Relaxed structures from a DFT study of interstitial H near the interface of SiO2 on Si0.75Ge0.25(001) strained to Si

They can include metastable forms and reference structures, such as a clean host or a free molecule. Learned potentials proposed many of the starting structures, and made any amorphous part.

A periodic cell (Ge40H13O138Si226, net moment 1 μB), relaxed in HSE06:
417
Lattice="10.8886 10.8886 0 -10.8886 10.8886 0 0.5327 0.1803 30.2467" pbc="T T T"
O -8.083 8.198 0.171
O 2.859 8.152 0.159
O -2.565 2.71 0.28
O -2.563 13.59 0.267
Si -2.005 9.168 0.483
Si 1.746 7.029 0.628
Si -6.971 9.325 0.644
Si 4.376 15.004 0.637
Si 1.653 17.989 0.612
Si 1.282 1.283 0.724
Si -3.546 7.342 0.711
Si 3.964 9.279 0.652
Si 1.233 12.045 0.678
Si -6.437 14.982 0.651
Si -3.645 12.451 0.774
Si 7.244 12.454 0.775
Si -1.437 14.653 0.835
Si -3.412 18.252 0.786
Si -1.733 19.999 0.762
Si -1.445 3.776 0.853
H -0.654 8.607 0.948
Si 2.875 5.371 1.867
Si 2.813 16.31 1.864
Si -2.573 5.542 1.953
Si -5.342 8.196 1.959
Si 5.607 8.18 1.968
Si -8.076 10.925 1.99
Si 2.82 10.876 1.97
Si 5.665 13.652 2.049
Si -2.549 16.393 1.987
Si 0.096 19.092 1.985
Si -2.599 10.821 2.064
Si 8.291 10.848 2.106
Si 0.087 13.473 2.135
Si -5.188 13.637 2.076
Si 0.052 2.608 2.193
Si 0.431 7.949 2.291
Si 1.516 4.062 3.323
Si 4.227 6.761 3.279
Si -6.675 12.286 3.331
Si 4.204 12.274 3.311
Si 1.513 14.936 3.309
Si 4.187 17.663 3.279
Si -3.895 4.152 3.383
Si -1.213 6.774 3.417
Si -9.418 9.547 3.359
Si -4.028 9.534 3.394
Si 6.866 9.54 3.419
Si -3.869 15.019 3.41
Si -1.18 17.685 3.386
Si 1.585 9.544 3.461
Si -1.24 12.133 3.471
Si 9.612 12.168 3.525
Si 2.947 8.148 4.731
Si -8.025 8.166 4.675
Si -2.593 8.188 4.723
Si -8.01 13.639 4.725
Si 2.881 13.63 4.712
Ge 5.538 16.336 4.742
Si -2.581 19.065 4.722
Si -2.582 2.757 4.779
Ge 0.141 5.379 4.774
Ge 0.139 10.815 4.846
Ge -5.371 10.898 4.778
Ge 5.509 10.901 4.785
Si -2.549 13.605 4.761
Ge -5.329 16.322 4.756
Ge 0.153 16.279 4.753
Ge 0.124 21.708 4.846
Ge 1.54 6.814 6.135
Si -6.723 9.493 6.138
Si 4.199 14.958 6.147
Ge 1.535 17.702 6.137
Si -1.221 4.033 6.194
Ge -3.942 6.831 6.153
Si -1.266 9.472 6.192
Si 4.214 9.487 6.19
Ge -9.366 12.273 6.161
Ge -3.945 12.28 6.166
Ge 1.53 12.272 6.163
Ge 6.928 12.292 6.171
Si -1.209 14.921 6.166
Si -6.686 14.959 6.157
Ge -3.928 17.715 6.161
Si -1.27 20.359 6.194
Si -2.575 5.417 7.522
Si 2.879 5.433 7.547
Si 0.124 8.144 7.532
Si -5.344 8.189 7.532
Si -8.033 10.86 7.533
Si -2.585 10.874 7.547
Si 2.865 10.858 7.54
Si 8.3 10.879 7.545
Si -5.328 13.635 7.541
Si 5.551 13.642 7.548
Si -2.564 16.293 7.516
Si 2.88 16.321 7.542
Si 0.118 19.031 7.533
Si 0.129 2.709 7.574
Si 5.585 8.186 7.567
Si 0.137 13.607 7.565
Si 1.524 4.057 8.895
Si -1.234 6.786 8.876
Si 4.211 6.824 8.911
Si -3.964 9.525 8.892
Si 1.49 9.501 8.883
Si 6.948 9.528 8.915
Si 9.639 12.247 8.921
Si -6.695 12.263 8.862
Si -1.247 12.253 8.913
Si 4.192 12.267 8.87
Si 1.526 14.948 8.895
Si -3.926 14.957 8.891
Si 6.957 14.962 8.894
Si -1.23 17.666 8.878
Si 4.206 17.713 8.908
Si 1.488 20.387 8.881
Si -2.589 8.152 10.219
Si -2.573 19.036 10.231
Ge 0.125 5.402 10.266
Si 2.855 8.191 10.278
Ge -5.354 10.908 10.265
Ge 0.117 10.853 10.284
Ge 5.538 10.91 10.269
Si -7.998 13.615 10.268
Si -2.585 13.625 10.294
Si 2.89 13.618 10.274
Si 8.301 13.626 10.294
Ge -5.303 16.318 10.281
Ge 0.129 16.29 10.271
Ge 5.582 16.323 10.282
Si 2.851 19.078 10.279
Ge 0.116 21.735 10.288
Si -1.285 9.469 11.633
Si -1.274 20.351 11.645
Si -1.229 4.061 11.692
Ge -3.91 6.824 11.694
Ge 1.517 6.786 11.679
Si -6.721 9.565 11.67
Si 4.169 9.567 11.671
Ge -9.35 12.247 11.671
Ge 1.537 12.25 11.674
Ge -3.995 12.3 11.708
Ge 6.895 12.301 11.712
Si -6.66 14.949 11.68
Si -1.228 14.949 11.694
Si 4.227 14.953 11.683
Ge -3.909 17.711 11.694
Ge 1.518 17.675 11.686
Si 0.152 2.713 13.031
Si 0.05 8.109 13.006
Si -5.337 8.233 12.988
Si 5.552 8.233 12.987
Si -2.655 10.813 12.98
Si 8.237 10.811 12.98
Si 0.151 13.602 13.036
Si 0.055 18.994 13.019
Si -2.55 5.423 13.088
Si 2.922 5.418 13.062
Si -8.024 10.895 13.129
Si 2.864 10.897 13.129
Si -2.549 16.311 13.09
Si 2.922 16.307 13.068
Si -5.356 13.671 13.162
Si 5.533 13.673 13.163
Si -1.275 12.174 14.237
Si 9.618 12.173 14.235
Si 1.426 9.433 14.312
Si 1.431 20.322 14.319
Si 1.557 4.044 14.391
Si 4.265 6.884 14.359
Si -4.01 9.523 14.412
Si 6.88 9.522 14.412
Si 1.557 14.932 14.396
Si 4.266 17.772 14.364
Si -1.246 6.802 14.483
Si -3.91 15.019 14.493
Si 6.979 15.021 14.493
Si -1.247 17.687 14.49
Si -6.712 12.305 14.553
Si 4.177 12.308 14.552
Si 0.012 10.757 15.579
Si 10.902 10.757 15.583
Si 2.81 8.156 15.696
Si -2.511 13.532 15.681
Si 8.381 13.533 15.676
Si 2.813 19.043 15.701
Ge 0.208 5.411 15.786
Ge -5.114 5.747 15.837
Ge 5.772 5.748 15.832
Si -2.628 8.215 15.793
Si 8.258 8.213 15.797
Ge 0.208 16.297 15.792
Si 3.013 2.968 15.938
Ge -5.307 10.914 15.89
Ge 5.583 10.916 15.887
Si 3.016 13.856 15.943
O 1.062 0.89 16.315
O 1.065 11.78 16.303
Si -0.816 3.627 16.95
Si -0.815 14.512 16.954
Si 4.203 4.604 17.065
Si 1.812 6.571 17.105
Si -6.924 9.614 17.088
Si 3.963 9.618 17.081
Si -1.479 9.757 17.071
Si 9.409 9.756 17.072
Si -3.59 12.054 17.133
Si 7.302 12.056 17.128
Si 4.205 15.492 17.072
Si 1.812 17.458 17.108
Si 0.801 2.024 17.441
O 2.309 2.633 17.438
Si 0.801 12.906 17.437
O 2.31 13.516 17.441
Ge -3.953 7.187 17.501
Ge 6.928 7.186 17.503
O 3.023 5.603 17.631
O -2.52 10.909 17.626
O 8.368 10.909 17.625
O 3.023 16.491 17.636
H -7.858 10.544 17.777
H 3.028 10.549 17.769
H -1.266 4.013 18.299
O -5.868 14.87 18.326
H -1.26 14.893 18.306
O 5.021 14.874 18.335
O 1.094 7.214 18.415
O -0.898 8.964 18.383
O -4.081 12.916 18.427
O 6.812 12.922 18.42
O 1.092 18.102 18.416
O -0.899 19.854 18.385
Si -5.548 8.581 18.617
Si 5.329 8.581 18.615
O 0.297 1.265 18.776
O 0.294 12.135 18.764
Si -0.259 7.684 19.149
Si -4.57 14.306 19.092
Si 6.322 14.306 19.095
O -3.345 15.374 19.142
O -3.345 4.489 19.152
O -1.299 6.432 19.193
O -1.304 17.322 19.192
Si -0.26 18.573 19.15
Si -2.878 6.038 19.382
Si -2.881 16.924 19.38
O -4.965 9.881 19.452
O 5.92 9.872 19.458
O -6.119 7.557 19.772
O 4.738 7.56 19.762
Si 0.024 1.278 20.362
Si 0.025 12.166 20.351
O 0.157 8.176 20.631
O -5.054 14.016 20.588
O 5.843 14 20.59
O 0.158 19.063 20.632
O -1.559 12.116 20.733
O 9.327 12.104 20.738
O 0.66 2.641 20.913
Si -5.258 10.444 20.946
O 0.673 13.532 20.883
O -3.14 6.346 20.967
Si 5.634 10.427 20.957
O -10.191 10.814 20.958
O 0.693 10.815 20.958
O -6.254 11.709 21.008
O 4.643 11.695 21.025
O -3.145 17.222 20.966
O 3.247 3.008 21.231
O 3.258 13.885 21.23
Si -6.314 7.705 21.377
Si 4.557 7.694 21.369
Si -6.186 13.264 21.451
Si 4.712 13.253 21.457
Si 0.034 9.473 21.585
O -3.857 10.933 21.554
O 7.038 10.907 21.565
O 1.597 15.889 21.625
Si 0.046 20.359 21.589
O 1.581 4.997 21.659
O 3.036 7.292 21.73
O 3.052 18.186 21.722
Si 1.778 3.379 21.802
O -5.96 9.238 21.777
O 4.929 9.219 21.782
O -1.547 9.742 21.825
O 9.356 9.738 21.844
Si -2.303 11.171 21.831
Si 8.59 11.161 21.842
Si 1.784 14.27 21.78
O -5.344 6.731 22.214
O 5.522 6.699 22.185
Si -3.856 6.144 22.41
Si -3.873 17.025 22.403
Si 2.332 16.997 22.544
Si 2.32 6.111 22.567
O -3.906 4.585 22.86
O -3.913 15.473 22.877
O 0.762 9.2 22.989
O 5.208 13.45 22.985
O -5.693 13.453 22.981
O 0.789 20.082 22.985
O 1.536 2.841 23.301
O -2.165 11.85 23.28
O 8.727 11.85 23.287
O 1.52 13.742 23.279
O 3.475 16.173 23.336
O 3.459 5.294 23.371
O -3.143 6.976 23.602
O 1.334 17.618 23.644
O -3.181 17.887 23.586
O 1.326 6.744 23.663
Si -4.702 14.415 23.825
Si 6.201 14.42 23.819
H 1.973 3.257 24.048
H 1.957 14.156 24.027
Si 0.66 8.119 24.178
Si 0.662 18.99 24.162
O -0.864 7.809 24.524
O -0.875 18.688 24.467
Si -2.815 12.115 24.724
Si 8.078 12.123 24.73
O -3.702 13.464 24.659
O 7.206 13.482 24.66
Si 3.91 5.146 24.902
O -5.568 15.263 24.897
O 5.337 15.277 24.885
Si 3.924 16.042 24.87
Si -2.309 18.163 24.919
Si -2.295 7.253 24.951
O -3.712 10.827 25.166
O 7.157 10.848 25.164
O 1.381 8.697 25.482
O 2.75 15.141 25.533
O 4.051 17.495 25.542
O 1.357 19.545 25.49
O 2.734 4.239 25.561
O 4.046 6.593 25.587
O -1.584 12.368 25.738
O 9.309 12.364 25.749
O -2.156 16.771 25.742
O -2.132 5.858 25.772
O -2.953 8.391 25.906
O 7.944 8.421 25.878
O -5.462 8.848 25.97
O 5.425 8.849 25.983
H -8.066 10.626 26.094
Si -4.022 9.581 26.163
Si 6.863 9.595 26.158
H 2.821 10.664 26.152
O 0.739 13.66 26.313
O 0.749 2.722 26.41
Si -6.362 7.678 26.655
Si 4.522 7.687 26.681
Si -8.758 9.461 26.655
Si 2.126 9.484 26.676
Si -0.737 13.199 26.822
Si 2.017 14.504 26.818
Si -0.743 2.26 26.877
Si 2.016 3.612 26.864
O -1.534 3.638 27.226
Si -1.927 5.213 27.241
O -1.547 14.56 27.177
Si -1.928 16.137 27.21
O -7.663 8.415 27.276
O 3.218 8.432 27.293
O 3.077 13.536 27.553
O -7.791 13.563 27.604
O -3.996 10.208 27.662
O 6.906 10.224 27.656
O 5.265 15.032 27.661
O -5.598 15.062 27.665
O 1.6 4.837 27.821
O -5.528 6.828 27.764
O 5.361 6.856 27.801
O 1.039 9.978 27.777
O 1.604 15.705 27.804
O 1.072 20.863 27.768
O -0.718 16.959 27.935
O -3.32 5.366 28.035
O -0.741 6.051 27.992
O 5.306 12.341 28.029
O -5.554 12.351 27.972
O -3.301 16.306 28.033
O 10.333 12.088 28.093
O -0.488 12.188 28.064
Si -6.329 13.737 28.261
Si 4.511 13.724 28.266
Si 5.991 16.331 28.325
Si -4.876 16.359 28.342
Si 0.046 10.816 28.74
Si -4.766 11.149 28.729
Si 6.137 11.141 28.744
Si 0.562 5.551 28.826
Si 11.016 10.788 28.796
Si 0.564 16.444 28.788
O -1.214 9.886 29.188
O 9.925 9.766 29.433
O 1.375 17.625 29.531
O 1.355 6.738 29.59
H -3.35 7.218 29.555
O -5.8 10.219 29.559
O 5.126 10.188 29.573
H -3.164 18.196 29.601
O -3.705 11.862 29.708
O 7.211 11.856 29.705
O -6.455 14.018 29.849
O 4.315 14.053 29.843
O 0.005 15.361 29.838
O 0.031 4.445 29.865
H 2.349 13.053 29.87
O -5.095 16.248 29.949
O 5.747 16.239 29.93
H 2.385 2.418 30.021
O 0.787 11.158 30.139
O -9.919 11.267 30.083

A periodic cell (Ge40H13O138Si226, charge -1), relaxed in HSE06:
417
Lattice="10.8886 10.8886 0 -10.8886 10.8886 0 0.5327 0.1803 30.2467" pbc="T T T"
O -8.08 8.201 0.181
O 2.867 8.175 0.187
O -2.552 2.705 0.273
O -2.558 13.599 0.276
Si -1.641 8.766 0.513
Si 1.713 7.071 0.623
Si 4.418 15.011 0.642
Si 1.663 17.989 0.623
Si 1.281 1.281 0.729
Si -6.956 9.318 0.665
Si 3.958 9.314 0.663
Si 1.294 12.159 0.729
Si -6.448 14.982 0.653
Si -3.536 7.36 0.839
Si -3.586 12.407 0.803
Si 7.256 12.456 0.775
Si -3.42 18.256 0.799
Si -1.731 19.992 0.771
Si -1.458 3.797 0.862
Si -1.437 14.653 0.856
Si 2.863 5.398 1.868
Si 2.823 16.302 1.866
Si -2.593 5.521 1.991
Si -5.358 8.208 2.013
Si 0.133 8.179 1.967
Si 5.6 8.199 1.974
Si -2.474 10.743 1.973
Si -8.068 10.93 1.991
Si 2.821 10.908 1.998
Si -2.558 16.397 1.999
Si 0.099 19.089 1.994
Si 8.3 10.851 2.109
Si -5.177 13.622 2.057
Si 5.683 13.652 2.065
Si 0.054 2.623 2.185
Si 0.042 13.468 2.198
Si 1.526 4.064 3.324
Si 4.218 6.773 3.28
Si -6.662 12.289 3.331
Si 4.211 12.288 3.329
Si 1.504 14.94 3.314
Si 4.173 17.666 3.3
Si -3.892 4.142 3.413
Si -1.176 6.802 3.352
Si 1.468 9.533 3.361
Si 6.869 9.55 3.424
Si -9.414 9.551 3.361
Si -3.978 9.577 3.355
Si -3.889 15.021 3.41
Si -1.185 17.689 3.393
Si -1.326 12.13 3.484
Si 9.618 12.179 3.523
Ge 0.141 5.402 4.746
Si -8.033 8.169 4.69
Si -2.579 8.189 4.682
Si 2.875 8.166 4.67
Si -8.002 13.638 4.72
Si 2.877 13.643 4.721
Si -2.583 19.072 4.727
Si -2.581 2.751 4.794
Ge 0.11 10.831 4.821
Ge -5.343 10.897 4.761
Ge 5.513 10.912 4.791
Si -2.568 13.628 4.782
Ge -5.341 16.332 4.753
Ge 0.152 16.288 4.762
Ge 5.532 16.336 4.753
Ge 0.125 21.714 4.844
Ge -3.931 6.845 6.131
Ge 1.532 6.818 6.128
Si -6.711 9.506 6.126
Si 4.162 9.498 6.141
Ge 1.51 12.274 6.147
Ge 1.524 17.713 6.15
Si -1.215 4.054 6.176
Si -1.274 9.474 6.174
Ge -9.364 12.279 6.158
Ge -3.96 12.294 6.175
Ge 6.929 12.292 6.186
Si -1.222 14.941 6.174
Si -6.691 14.966 6.157
Si 4.192 14.966 6.158
Ge -3.94 17.723 6.157
Si -1.272 20.369 6.196
Si -2.578 5.426 7.511
Si 2.873 5.441 7.542
Si -5.338 8.194 7.52
Si 0.113 8.152 7.521
Si 5.545 8.195 7.533
Si -8.028 10.865 7.527
Si -2.59 10.878 7.537
Si 2.847 10.868 7.527
Si -5.338 13.644 7.549
Si -2.573 16.31 7.523
Si 2.873 16.329 7.549
Si 0.109 19.041 7.542
Si 0.127 2.723 7.561
Si 8.295 10.88 7.553
Si 0.127 13.614 7.557
Si 5.546 13.647 7.552
Si 1.518 4.064 8.891
Si -1.238 6.792 8.87
Si 4.202 6.831 8.906
Si -3.966 9.531 8.887
Si 1.48 9.505 8.875
Si 6.92 9.53 8.897
Si -6.703 12.271 8.866
Si -1.254 12.257 8.907
Si 4.181 12.269 8.864
Si 9.637 12.259 8.915
Si -3.933 14.966 8.893
Si 1.516 14.952 8.893
Si 6.957 14.97 8.889
Si -1.243 17.68 8.885
Si 4.208 17.723 8.902
Si 1.488 20.397 8.879
Si -2.593 8.158 10.215
Si -2.596 19.046 10.226
Ge 0.118 5.407 10.262
Si 2.846 8.197 10.274
Ge -5.358 10.912 10.261
Ge 0.11 10.858 10.279
Ge 5.526 10.914 10.265
Si -8.006 13.622 10.269
Si -2.59 13.63 10.291
Si 2.881 13.622 10.27
Si 8.297 13.633 10.291
Ge -5.31 16.327 10.279
Ge 0.12 16.295 10.268
Ge 5.58 16.329 10.278
Si 2.851 19.085 10.274
Ge 0.114 21.746 10.283
Si -1.289 9.473 11.63
Si 9.602 9.473 11.634
Si -1.233 4.067 11.69
Ge -3.913 6.829 11.691
Ge 1.511 6.79 11.677
Si -6.724 9.571 11.669
Si 4.161 9.57 11.67
Ge -9.356 12.254 11.673
Ge -4 12.304 11.705
Ge 1.531 12.252 11.671
Ge 6.888 12.305 11.705
Si -6.667 14.956 11.679
Si -1.234 14.953 11.692
Si 4.223 14.957 11.677
Ge -3.917 17.716 11.696
Ge 1.514 17.68 11.678
Si 0.146 2.718 13.033
Si 0.045 8.113 13.005
Si -5.341 8.237 12.985
Si 5.545 8.237 12.988
Si -2.658 10.817 12.978
Si 8.23 10.818 12.979
Si 0.146 13.605 13.032
Si 0.047 19 13.008
Si -2.554 5.427 13.086
Si 2.916 5.423 13.062
Si -8.029 10.9 13.127
Si 2.857 10.9 13.127
Si -2.555 16.314 13.088
Si 2.918 16.312 13.062
Si -5.361 13.675 13.159
Si 5.528 13.677 13.159
Si -1.277 12.177 14.236
Si 9.611 12.177 14.236
Si 1.422 9.437 14.313
Si 1.423 20.325 14.313
Si 1.553 4.047 14.393
Si 4.26 6.887 14.361
Si -4.013 9.526 14.41
Si 6.875 9.525 14.411
Si 1.554 14.935 14.391
Si 4.262 17.776 14.359
Si -1.25 6.804 14.482
Si -3.915 15.022 14.492
Si 6.974 15.024 14.49
Si -1.25 17.692 14.483
Si -6.716 12.309 14.552
Si 4.172 12.31 14.551
Si 0.008 10.76 15.58
Si 10.896 10.759 15.58
Si 2.806 8.159 15.697
Si -2.514 13.535 15.679
Si 8.374 13.536 15.678
Si 2.807 19.047 15.697
Ge 0.203 5.412 15.788
Ge -5.119 5.75 15.832
Ge 5.769 5.749 15.833
Si -2.633 8.216 15.792
Si 8.255 8.215 15.794
Ge 0.204 16.3 15.787
Si 3.01 2.97 15.94
Ge -5.311 10.916 15.888
Ge 5.577 10.917 15.888
Si 3.011 13.859 15.938
O 1.059 0.891 16.312
O 1.06 11.778 16.314
Si -0.82 3.627 16.952
Si -0.818 14.515 16.952
Si 4.2 4.604 17.067
Si 1.809 6.572 17.104
Si -6.927 9.614 17.087
Si 3.961 9.615 17.086
Si -1.484 9.758 17.07
Si 9.405 9.757 17.072
Si -3.593 12.055 17.13
Si 7.296 12.056 17.129
Si 4.201 15.494 17.066
Si 1.808 17.46 17.103
Si 0.796 2.021 17.441
O 2.304 2.632 17.44
Si 0.799 12.911 17.441
O 2.306 13.522 17.439
Ge -3.957 7.185 17.5
Ge 6.929 7.185 17.502
O 3.019 5.604 17.633
O -2.523 10.911 17.626
O 8.365 10.911 17.626
O 3.02 16.494 17.633
H -7.859 10.543 17.781
H 3.028 10.544 17.779
H -1.264 4.008 18.304
O -5.872 14.873 18.331
H -1.262 14.899 18.303
O 5.017 14.873 18.33
O 1.092 7.216 18.414
O -0.902 8.965 18.382
O -4.084 12.918 18.424
O 6.806 12.919 18.423
O 1.089 18.103 18.412
O -0.902 19.855 18.386
Si -5.552 8.577 18.616
Si 5.332 8.575 18.616
O 0.293 1.255 18.772
O 0.298 12.148 18.775
O -3.349 4.487 19.146
Si -0.262 7.685 19.147
Si -4.573 14.306 19.093
Si 6.315 14.306 19.092
O -3.348 15.374 19.145
Si -0.261 18.574 19.15
O -1.302 6.431 19.187
O -1.304 17.322 19.194
Si -2.88 6.036 19.38
Si -2.882 16.924 19.383
O -4.964 9.873 19.455
O 5.922 9.869 19.457
O -6.124 7.553 19.77
O 4.751 7.552 19.768
Si 0.028 1.271 20.36
Si 0.027 12.163 20.362
O 0.153 8.172 20.629
O -5.052 14.009 20.589
O 5.835 14.007 20.588
O 0.163 19.06 20.63
O -1.558 12.109 20.738
O 9.333 12.099 20.743
O 0.67 2.635 20.902
O 0.671 13.524 20.909
O -3.134 6.336 20.967
Si -5.253 10.433 20.951
Si 5.639 10.424 20.956
O -10.186 10.808 20.958
O 0.694 10.808 20.96
O -6.248 11.699 21.013
O 4.65 11.694 21.022
O -3.14 17.217 20.971
O -7.634 13.883 21.239
O 3.256 13.876 21.244
Si -6.311 7.694 21.377
Si 4.568 7.689 21.375
Si -6.178 13.254 21.457
Si 4.715 13.251 21.46
O 1.594 4.989 21.647
Si 0.037 9.466 21.589
O -3.852 10.922 21.558
O 7.045 10.9 21.561
O 1.599 15.881 21.646
Si 0.053 20.353 21.592
O 3.048 7.283 21.731
O 3.057 18.174 21.727
Si 1.783 3.372 21.799
O -5.954 9.226 21.78
O 4.933 9.218 21.782
O -1.543 9.736 21.831
O 9.362 9.731 21.845
Si -2.299 11.165 21.84
Si 8.596 11.153 21.845
Si 1.786 14.262 21.803
O -5.34 6.715 22.206
O 5.535 6.702 22.198
Si -3.851 6.134 22.412
Si -3.863 17.019 22.413
Si 2.329 6.1 22.565
Si 2.341 16.99 22.56
O -3.898 4.576 22.864
O -3.907 15.465 22.879
O 0.769 9.187 22.988
O -5.678 13.439 22.984
O 5.219 13.441 22.985
O 0.798 20.076 22.986
O 1.526 2.838 23.296
O -2.159 11.848 23.285
O 8.728 11.837 23.291
O 1.529 13.735 23.302
O 3.464 5.28 23.37
O 3.483 16.165 23.351
O -3.141 6.974 23.598
O -3.161 17.873 23.595
O 1.325 6.728 23.651
O 1.349 17.619 23.659
Si -4.691 14.405 23.832
Si 6.211 14.409 23.825
H 1.958 3.252 24.048
H 1.96 14.15 24.053
Si 0.667 8.104 24.178
Si 0.675 18.992 24.173
O -0.859 7.795 24.517
O -0.861 18.685 24.473
Si -2.794 12.114 24.738
Si 8.08 12.104 24.738
O -3.688 13.46 24.666
O 7.213 13.466 24.662
Si 3.908 5.125 24.905
O -5.565 15.251 24.897
O 5.344 15.262 24.889
Si 3.936 16.037 24.885
Si -2.291 18.15 24.931
Si -2.29 7.242 24.951
O -3.687 10.825 25.183
O 7.157 10.829 25.166
O 1.401 8.672 25.474
O 4.08 17.493 25.544
O 1.373 19.556 25.494
O 2.733 4.208 25.55
O 4.039 6.572 25.59
O 2.759 15.147 25.556
O -1.553 12.375 25.733
O -2.139 5.839 25.755
O 9.31 12.335 25.754
O -2.133 16.759 25.751
O -2.942 8.382 25.904
O 7.963 8.411 25.886
O 5.443 8.818 25.974
O -5.447 8.857 25.978
H -8.043 10.62 26.123
H 2.856 10.635 26.102
Si -4 9.578 26.181
Si 6.871 9.576 26.164
O 0.767 2.663 26.386
O 0.769 13.642 26.352
Si -6.334 7.676 26.662
Si 4.53 7.666 26.68
Si -8.739 9.453 26.674
Si 2.148 9.478 26.66
Si -0.716 13.181 26.848
Si 2.04 14.501 26.849
Si -0.73 2.236 26.873
Si 2.033 3.551 26.854
O -1.514 3.621 27.206
Si -1.886 5.205 27.227
O -1.523 14.549 27.188
Si -1.911 16.122 27.223
O -7.646 8.397 27.281
O 3.238 8.427 27.286
O -7.755 13.505 27.567
O 3.122 13.554 27.576
O 1.066 9.997 27.739
O -3.965 10.196 27.679
O 6.912 10.201 27.662
O -5.58 15.036 27.666
O 5.328 15.041 27.657
O 1.612 4.737 27.839
O -5.481 6.83 27.758
O 5.372 6.831 27.793
O 1.617 15.702 27.828
O 1.087 20.847 27.786
O -0.655 6.03 27.903
O -0.707 16.95 27.948
O -5.529 12.329 27.998
O 5.35 12.341 27.993
O -3.291 16.293 28.035
O -3.259 5.379 28.056
O 10.342 12.071 28.096
O -0.498 12.16 28.078
Si -6.314 13.712 28.266
Si 4.574 13.732 28.259
Si -4.867 16.337 28.344
Si 6.048 16.341 28.335
Si 6.151 11.14 28.742
Si 0.605 5.545 28.812
Si 0.132 10.829 28.777
Si 11.024 10.774 28.808
Si -4.73 11.132 28.759
Si 0.573 16.441 28.811
O 9.928 9.752 29.438
O -1.027 9.897 29.377
O 1.527 6.674 29.502
O 1.382 17.633 29.539
O -5.769 10.197 29.579
O 5.125 10.212 29.578
H -3.172 18.2 29.613
H -3.33 7.274 29.667
O -3.681 11.864 29.723
O 7.224 11.855 29.704
O -6.482 14.028 29.844
O 4.419 14.037 29.839
O 0.005 4.509 29.884
O 0.017 15.368 29.867
O -5.092 16.238 29.949
O 5.775 16.253 29.933
H 2.372 2.405 30.007
H -0.718 7.649 30.015
O 1.037 11.267 30.034
O -9.924 11.256 30.1
H 2.406 13.331 30.069
